Relaxed structures: Im-3m K(110) on Pm-3m SrTiO3(100)

3 cells of K(110) on 4 of SrTiO3(100), with [1-10] along [010]; the film is strained by +4.0% and −1.9% in the plane and +0.5% along its normal. The learned potential PET-MAD placed the film on the substrate, for up to three pairs of terminations. DFT then relaxed up to 6 Å on each side of the interface, with the rest of the substrate held and the rest of the film rigid, and the same atoms of each slab alone.

The interface (K12O60Sr20Ti20), relaxed in r2SCAN+rVV10:
112
Lattice="-7.804 0 0 -3.902 -7.804 0 0 0 44.8" pbc="T T F"
O -9.758 -5.856 6.989
O -5.856 -5.856 6.989
O -5.856 -1.954 6.989
O -1.954 -1.954 6.989
Sr -11.702 -7.802 7.198
Sr -7.8 -7.802 7.198
Sr -7.8 -3.9 7.198
Sr -3.898 -3.9 7.198
Ti -9.754 -5.852 8.89
O -7.805 -5.855 8.935
Ti -5.852 -5.852 8.89
O -3.903 -5.855 8.935
O -5.854 -3.904 8.934
O -1.952 -3.904 8.934
O -7.805 -1.953 8.935
O -3.903 -1.953 8.935
Ti -5.852 -1.95 8.89
Ti -1.95 -1.95 8.89
O -5.854 -0.002 8.934
O -1.952 -0.002 8.934
Sr -11.704 -7.803 10.943
Sr -7.802 -7.803 10.943
O -9.756 -5.855 10.901
O -5.854 -5.855 10.901
Sr -7.802 -3.901 10.943
Sr -3.9 -3.901 10.943
O -5.854 -1.953 10.901
O -1.952 -1.953 10.901
Ti -9.755 -5.853 12.836
O -7.804 -5.853 12.836
Ti -5.853 -5.853 12.836
O -3.902 -5.853 12.836
O -5.853 -3.902 12.836
O -1.951 -3.902 12.836
O -7.804 -1.951 12.836
Ti -5.853 -1.951 12.836
O -3.902 -1.951 12.836
Ti -1.951 -1.951 12.836
O -5.853 0 12.836
O -1.951 0 12.836
O -9.755 -5.853 14.787
O -5.853 -5.853 14.787
Sr -7.804 -3.902 14.787
Sr -3.902 -3.902 14.787
O -5.853 -1.951 14.787
O -1.951 -1.951 14.787
Sr -3.902 0 14.787
Sr 0 0 14.787
Ti -9.755 -5.853 16.738
O -7.804 -5.853 16.738
Ti -5.853 -5.853 16.738
O -3.902 -5.853 16.738
O -5.853 -3.902 16.738
O -1.951 -3.902 16.738
O -7.804 -1.951 16.738
Ti -5.853 -1.951 16.738
O -3.902 -1.951 16.738
Ti -1.951 -1.951 16.738
O -5.853 0 16.738
O -1.951 0 16.738
O -9.755 -5.853 18.689
O -5.853 -5.853 18.689
Sr -7.804 -3.902 18.689
Sr -3.902 -3.902 18.689
O -5.853 -1.951 18.689
O -1.951 -1.951 18.689
Sr -3.902 0 18.689
Sr 0 0 18.689
Ti -9.76 -5.851 20.582
Ti -5.85 -5.85 20.582
O -5.853 -3.902 20.64
O -1.951 -3.902 20.64
Ti -5.858 -1.954 20.582
Ti -1.949 -1.954 20.582
O -3.902 -5.861 20.657
O -7.804 -5.848 20.733
O -3.902 -1.956 20.734
O -7.804 -1.943 20.657
O -5.844 0 20.684
O -1.961 0 20.684
O -9.835 -5.801 22.647
O -5.775 -5.796 22.644
Sr -7.806 -3.917 22.573
Sr -3.903 -3.887 22.573
O -5.934 -2.003 22.647
O -1.872 -2.006 22.644
Sr -3.904 0 22.62
Sr -0.002 0 22.555
Ti -9.763 -5.864 24.436
Ti -5.853 -5.862 24.433
Ti -5.858 -1.94 24.436
Ti -1.947 -1.942 24.433
O -5.818 -7.803 24.542
O -7.805 -5.847 24.559
O -3.904 -1.956 24.559
O -5.894 0 24.552
O -5.855 -3.901 24.722
O -1.953 -3.902 24.719
O -3.904 -5.841 24.79
O -7.808 -1.962 24.79
K -7.8 -4.027 26.543
K -3.897 -3.777 26.543
K -0.034 0.001 26.561
K -8.86 -7.798 30.044
K -5.066 -5.231 30.537
K -8.976 -2.563 30.537
K -5.163 -7.799 34.147
K -9.065 -5.198 34.147
K -5.163 -2.597 34.147
K -9.063 -7.801 37.91
K -5.161 -5.199 37.91
K -9.063 -2.598 37.91

The strained slab of Im-3m K(110) alone (K12), relaxed in r2SCAN+rVV10:
12
Lattice="-7.804 0 0 -3.902 -7.804 0 0 0 25.6" pbc="T T F"
K -5.207 -7.797 7.18
K -9.114 -5.197 7.17
K -5.211 -2.589 7.176
K -9.074 -7.798 10.964
K -5.171 -5.2 10.96
K -9.073 -2.607 10.967
K -5.18 -7.799 14.667
K -9.082 -5.197 14.667
K -5.18 -2.596 14.667
K -9.081 -7.8 18.43
K -5.179 -5.199 18.43
K -9.081 -2.598 18.43

The interface (K12O60Sr20Ti20), relaxed in r2SCAN+rVV10:
112
Lattice="-7.804 0 0 -3.902 -7.804 0 0 0 44.8" pbc="T T F"
O -9.717 -7.769 6.656
O -5.815 -7.769 6.656
Ti -9.816 -5.899 6.75
Ti -5.914 -5.899 6.75
O -7.758 -5.824 6.662
O -3.856 -5.824 6.662
O -9.717 -3.867 6.656
O -5.815 -3.867 6.656
Ti -5.914 -1.998 6.75
Ti -2.012 -1.998 6.75
O -7.758 -1.923 6.662
O -3.856 -1.923 6.662
Sr -7.839 -3.918 8.49
Sr -3.937 -3.918 8.49
Sr -3.937 -0.016 8.49
Sr -0.035 -0.016 8.49
O -9.736 -5.847 8.59
O -5.834 -5.847 8.59
O -5.834 -1.945 8.59
O -1.932 -1.945 8.59
O -7.782 -5.852 10.54
O -3.88 -5.852 10.54
O -9.727 -3.901 10.541
O -5.825 -3.901 10.541
O -7.782 -1.95 10.54
O -3.88 -1.95 10.54
O -5.825 0.001 10.541
O -1.923 0.001 10.541
Ti -9.798 -5.856 10.558
Ti -5.896 -5.856 10.558
Ti -5.896 -1.954 10.558
Ti -1.994 -1.954 10.558
O -9.755 -5.853 12.48
O -5.853 -5.853 12.48
Sr -7.804 -3.902 12.48
Sr -3.902 -3.902 12.48
O -5.853 -1.951 12.48
O -1.951 -1.951 12.48
Sr -3.902 0 12.48
Sr 0 0 12.48
Ti -9.755 -5.853 14.431
O -7.804 -5.853 14.431
Ti -5.853 -5.853 14.431
O -3.902 -5.853 14.431
O -5.853 -3.902 14.431
O -1.951 -3.902 14.431
O -7.804 -1.951 14.431
Ti -5.853 -1.951 14.431
O -3.902 -1.951 14.431
Ti -1.951 -1.951 14.431
O -5.853 0 14.431
O -1.951 0 14.431
O -9.755 -5.853 16.382
O -5.853 -5.853 16.382
Sr -7.804 -3.902 16.382
Sr -3.902 -3.902 16.382
O -5.853 -1.951 16.382
O -1.951 -1.951 16.382
Sr -3.902 0 16.382
Sr 0 0 16.382
Ti -9.755 -5.853 18.333
O -7.804 -5.853 18.333
Ti -5.853 -5.853 18.333
O -3.902 -5.853 18.333
O -5.853 -3.902 18.333
O -1.951 -3.902 18.333
O -7.804 -1.951 18.333
Ti -5.853 -1.951 18.333
O -3.902 -1.951 18.333
Ti -1.951 -1.951 18.333
O -5.853 0 18.333
O -1.951 0 18.333
Sr -7.801 -7.803 20.23
Sr -3.909 -7.803 20.229
Sr -7.81 -3.904 20.229
Sr -3.899 -3.904 20.23
O -9.756 -5.864 20.286
O -5.853 -5.841 20.286
O -5.852 -1.951 20.288
O -1.953 -1.951 20.262
O -1.954 -3.902 22.208
O -7.799 -1.951 22.223
O -3.911 -1.951 22.229
O -1.953 0 22.207
O -9.757 -7.799 22.272
O -7.806 -5.853 22.254
Ti -5.857 -5.863 22.28
O -3.904 -5.853 22.257
Ti -9.759 -5.843 22.28
O -5.855 -3.907 22.272
Ti -5.857 -1.951 22.261
Ti -1.955 -1.951 22.265
Sr -7.808 -3.884 23.948
Sr -7.808 -0.019 23.949
Sr -3.907 -3.882 23.954
Sr -3.907 -0.02 23.953
O -5.857 -5.928 24.234
O -9.753 -5.777 24.234
O -5.861 -1.951 24.23
O -1.948 -1.95 24.153
K -5.85 -6.499 26.918
K -9.75 -5.21 26.918
K -5.925 -1.952 26.939
K -2.899 -1.946 30.329
K -10.766 -7.184 30.68
K -6.88 -4.524 30.682
K -6.902 -7.152 34.32
K -3 -4.551 34.32
K -6.902 -1.95 34.32
K -10.803 -7.154 38.083
K -6.901 -4.552 38.083
K -2.999 -1.951 38.083
